Relaxed structures from a DFT study of the asymmetric 93° grain boundary (-1 -1 0)/(1 4 -3) in FeB-type TiSi

They can include metastable forms and reference structures, such as a clean host or a free molecule. Learned potentials proposed many of the starting structures, and made any amorphous part.

A form of the boundary (166 Si and 166 Ti atoms), relaxed in r2SCAN:
332
Lattice="8.9674 0 0.0045 -2.2779 16.602 0.0013 -2.7994 -5.0014 33.3517" pbc="T T T"
Ti 6.296 6.507 0.212
Ti 3.491 10.644 0.23
Ti 0.13 2.359 0.254
Ti 0.685 14.784 0.264
Si 7.118 3.961 0.63
Si 4.319 8.087 0.662
Si 1.522 12.225 0.687
Si -1.296 16.374 0.655
Si 2.23 3.671 0.937
Si 5.597 11.943 0.912
Si 2.769 16.109 0.929
Si -0.587 7.817 0.951
Ti 2.982 1.238 1.346
Ti 6.33 9.536 1.317
Ti 0.157 5.396 1.366
Ti 3.522 13.679 1.368
Ti 7.453 -0.254 1.796
Ti 4.629 3.917 1.806
Ti 1.821 8.073 1.85
Ti -0.965 12.182 1.826
Si 5.378 1.488 2.207
Si 5.971 13.91 2.171
Si 2.551 5.654 2.255
Si -0.253 9.772 2.29
Si 0.504 1.199 2.478
Si 6.631 5.361 2.511
Si 3.818 9.517 2.525
Si 1.018 13.629 2.564
Ti 7.483 2.79 2.869
Ti 4.65 6.963 2.998
Ti 1.841 11.089 2.996
Ti -0.953 15.239 2.956
Ti 1.585 3.345 3.411
Ti -1.207 7.478 3.446
Ti 4.962 11.681 3.394
Ti 2.128 15.773 3.406
Si 2.449 0.76 3.83
Si 5.803 9.133 3.753
Si -0.4 4.944 3.856
Si 2.958 13.221 3.885
Si 6.473 0.486 4.067
Si 3.687 4.676 4.083
Si -1.882 12.964 4.086
Si 0.882 8.782 4.167
Ti 4.977 14.682 4.295
Ti 4.461 2.243 4.503
Ti 1.616 6.356 4.588
Ti -1.162 10.537 4.631
Ti -0.071 0.653 4.852
Ti 6.07 4.837 4.965
Ti 3.293 8.992 5.039
Ti 0.501 13.229 5.111
Si 6.954 2.418 5.294
Si 1.28 10.688 5.533
Si -1.642 14.911 5.505
Si 1.832 2.174 5.649
Si 4.085 6.518 5.595
Si 5.296 10.504 5.634
Si -1.023 6.276 5.818
Si 2.683 14.755 5.765
Ti 6.118 8 5.918
Ti 2.783 -0.46 6.116
Ti -0.155 3.811 6.201
Ti 3.382 12.098 6.218
Ti 3.037 4.258 6.474
Ti 6.417 12.665 6.542
Ti 0.07 8.461 6.569
Ti 6.046 0.369 6.692
Si 4.96 14.702 6.705
Si 3.76 1.685 6.94
Si -0.576 1.409 7.112
Si 5.56 3.152 7.057
Si 0.927 5.843 7.109
Si -1.857 10.215 7.245
Si -0.598 13.999 7.492
Si 1.793 13.511 7.593
Ti 0.198 11.586 7.66
Ti 4.384 9.46 7.757
Ti 2.942 6.971 7.861
Si 1.866 9.493 8.023
Ti 5.775 5.437 8.136
Ti 1.613 2.149 8.203
Si 6.893 8.143 8.266
Ti 0.075 -0.715 8.368
Si 4.938 11.841 8.418
Si -0.716 5.084 8.921
Ti 3.876 14.301 8.866
Ti 7.304 2.484 8.964
Si 2.864 4.395 8.985
Si 0.671 7.415 9.094
Ti 4.469 0.846 9.19
Si 4.834 7.624 9.336
Ti 2.576 11.527 9.333
Ti -0.332 9.758 9.577
Ti -1.948 12.917 9.598
Ti 0.796 14.52 9.618
Si 6.941 0.077 9.705
Si 2.094 0.378 9.822
Si 5.139 3.296 9.923
Si 0.473 3.398 10.022
Ti 5.573 10.028 10.241
Ti -1.765 6.985 10.366
Ti 2.698 8.551 10.509
Si 0.43 12.176 10.48
Ti 4.295 5.604 10.645
Si 4.625 12.627 10.639
Si 0.929 -1.414 10.764
Si 5.077 -1.018 10.756
Ti 2.838 2.648 10.97
Ti 1.242 5.711 11.01
Ti -0.027 1.124 11.149
Ti -1.664 4.186 11.365
Si 0.319 8.205 11.452
Si -1.462 11.138 11.476
Ti 7.543 -1.693 11.618
Si 5.151 7.902 11.63
Si 3.46 10.762 11.599
Ti 5.888 1.332 11.799
Ti 2.424 13.311 11.904
Ti 3.04 -0.257 12.143
Si 0.846 3.491 12.331
Si 4.937 3.818 12.271
Si 3.127 6.831 12.414
Ti 1.028 10.486 12.434
Si -0.802 6.352 12.515
Ti -0.641 13.48 12.571
Ti -1.776 8.92 12.784
Ti 5.5 11.94 12.934
Si 0.642 -0.563 12.993
Si 5.555 -0.932 13.073
Si -1.112 2.369 13.126
Si 3.806 1.956 13.212
Ti 5.689 6.071 13.306
Ti 4.016 9.13 13.512
Ti 2.84 4.534 13.579
Ti 1.181 7.581 13.806
Si -0.991 11.268 13.845
Si 3.071 11.666 13.788
Si 3.596 -2.053 13.896
Si -2.752 14.172 13.953
Ti 1.395 1.654 14.059
Ti -1.438 0.113 14.329
Ti -0.257 4.677 14.304
Ti 5.866 3.137 14.555
Si 3.674 6.869 14.712
Si -1.221 7.252 14.653
Si 6.02 10.173 14.712
Si 1.92 9.814 14.786
Ti 3.815 13.876 14.847
Ti 4.423 0.28 15.037
Ti 0.965 12.331 15.125
Ti 1.581 -1.27 15.3
Si 3.457 2.818 15.404
Si -0.613 2.42 15.469
Si 1.708 5.761 15.522
Si -2.355 5.368 15.585
Ti -0.473 9.493 15.658
Ti -2.129 12.504 15.818
Ti 5.649 7.938 15.946
Ti 3.99 10.963 16.106
Si -0.823 -1.57 16.185
Si 4.071 -1.956 16.255
Si 6.394 1.328 16.299
Si 2.317 0.941 16.362
Ti 4.205 5.055 16.426
Ti 2.541 8.11 16.636
Ti 1.366 3.496 16.718
Ti -0.299 6.551 16.928
Si 1.59 10.665 16.991
Si -2.488 10.278 17.055
Si -0.165 13.561 17.099
Ti -0.083 0.642 17.248
Si 4.73 13.176 17.169
Ti -1.742 3.667 17.408
Ti 6.036 -0.898 17.535
Ti 4.379 2.113 17.696
Si 2.199 5.845 17.832
Si -2.705 6.238 17.764
Si 4.52 9.185 17.885
Si 0.45 8.788 17.95
Ti 2.326 12.876 18.054
Ti 2.942 -0.726 18.229
Ti -0.516 11.326 18.317
Ti 0.092 -2.27 18.507
Si -2.113 1.432 18.642
Si 1.986 1.792 18.568
Si 0.233 4.737 18.642
Si 5.127 4.353 18.701
Ti -1.959 8.468 18.799
Ti 5.345 11.493 19.025
Ti 4.163 6.929 19.05
Ti 2.512 9.951 19.295
Si 6.658 -2.566 19.401
Si 4.898 0.338 19.509
Ti 2.726 4.025 19.548
Si 0.311 13.659 19.458
Si 0.836 -0.06 19.566
Ti -0.109 2.476 19.842
Ti 1.067 7.072 19.775
Ti -1.782 5.535 20.047
Si 0.101 9.649 20.142
Si 5.018 9.237 20.227
Si -1.649 12.538 20.281
Ti -1.594 -0.335 20.419
Si 3.265 12.168 20.361
Ti 5.683 2.685 20.57
Ti 4.548 -1.875 20.783
Si 4.708 5.253 20.838
Ti 2.879 1.12 20.92
Si 0.78 4.775 20.94
Si 3.061 8.115 21.023
Si -1.031 7.787 21.083
Ti 0.867 11.863 21.211
Ti 1.483 -1.706 21.45
Ti -1.981 10.274 21.555
Si -1.244 3.703 21.724
Ti -3.637 13.299 21.735
Si 0.447 0.843 21.755
Si 5.369 0.467 21.878
Si 3.587 3.401 21.902
Ti 5.571 7.419 21.988
Ti 3.933 10.482 22.205
Ti 2.664 5.895 22.344
Ti 1.069 8.957 22.383
Si -1.171 12.623 22.598
Si 2.978 13.02 22.59
Si -0.719 -1.021 22.715
Ti -0.388 6.001 22.708
Ti 1.209 3.054 22.844
Si 3.477 -0.571 22.874
Ti 5.672 4.621 22.988
Ti -1.666 1.577 23.113
Si 3.434 8.207 23.332
Si -1.232 8.31 23.431
Si 1.812 11.227 23.531
Si -3.035 11.528 23.649
Ti 3.111 -2.915 23.736
Ti 5.855 -1.311 23.756
Ti 4.239 1.848 23.777
Ti 1.331 0.079 24.021
Si -0.927 3.982 24.018
Ti -0.563 10.76 24.164
Si 3.236 4.19 24.26
Si 4.623 6.522 24.433
Si 1.043 7.211 24.369
Ti -3.398 9.122 24.39
Ti 0.03 -2.695 24.488
Si -1.032 -0.235 24.936
Ti 3.832 12.321 24.986
Si -2.986 3.463 25.088
Ti -1.868 6.169 25.218
Ti 2.294 9.456 25.151
Si 2.041 2.112 25.33
Ti 0.965 4.635 25.493
Ti -0.477 2.146 25.597
Ti 3.709 0.02 25.694
Si 2.113 -1.905 25.761
Si 4.505 -2.393 25.862
Si 5.764 1.391 26.109
Si 2.98 5.763 26.245
Si 4.483 10.197 26.242
Si -1.653 8.454 26.297
Si 0.147 9.921 26.414
Si -1.053 -3.096 26.649
Ti -2.139 11.237 26.662
Ti -2.51 -1.06 26.812
Ti 3.836 3.145 26.785
Ti 0.87 7.347 26.88
Ti 0.525 -0.493 27.136
Ti 4.062 7.794 27.153
Ti 1.124 12.066 27.238
Ti -2.212 3.606 27.436
Si 4.929 5.33 27.536
Si 1.224 -3.149 27.589
Si -1.389 1.101 27.72
Si 2.075 9.432 27.705
Si 5.549 -3.305 27.848
Si 2.626 0.917 27.821
Si -0.178 5.088 27.758
Si -3.047 9.188 28.059
Ti 3.405 -1.623 28.243
Ti 0.614 2.613 28.315
Ti -2.164 6.769 28.389
Ti 3.978 10.953 28.502
Ti 5.069 1.069 28.723
Ti 2.29 5.25 28.766
Ti -0.554 9.363 28.851
Ti -1.07 -3.077 29.059
Si 3.024 2.823 29.187
Si 5.788 -1.359 29.268
Si 0.22 6.929 29.271
Si -2.566 11.119 29.287
Si 0.949 -1.615 29.469
Si 4.307 6.662 29.498
Si 1.457 10.846 29.524
Si -1.896 2.473 29.601
Ti 1.778 -4.167 29.948
Ti 5.114 4.127 29.907
Ti 2.322 8.261 29.942
Ti -1.055 -0.075 29.96
Ti 4.86 -3.633 30.398
Ti 2.066 0.516 30.358
Ti -0.744 4.642 30.356
Ti -3.577 8.815 30.485
Si 2.889 -2.023 30.79
Si 0.089 2.089 30.829
Si -2.724 6.245 30.842
Si 3.403 10.407 30.876
Si 4.159 1.833 31.064
Si 1.356 5.952 31.099
Si -1.472 10.118 31.147
Si -2.065 -2.304 31.183
Ti 4.871 -0.577 31.528
Ti 2.085 3.532 31.504
Ti -0.722 7.689 31.548
Ti -3.546 11.859 31.558
Ti 0.385 -2.074 31.986
Ti -2.423 2.07 32.037
Ti 3.75 6.21 31.987
Ti 0.925 10.367 32.007
Si 1.137 -4.503 32.425
Si -1.691 -0.337 32.442
Si 4.493 3.788 32.403
Si 1.676 7.935 32.417
Si 5.202 -4.768 32.699
Si 2.385 -0.619 32.667
Si -0.412 3.518 32.692
Si -3.211 7.644 32.724
Ti 3.222 -3.178 33.09
Ti 0.416 0.962 33.124
Ti -2.389 5.099 33.142
Ti 3.777 9.247 33.1
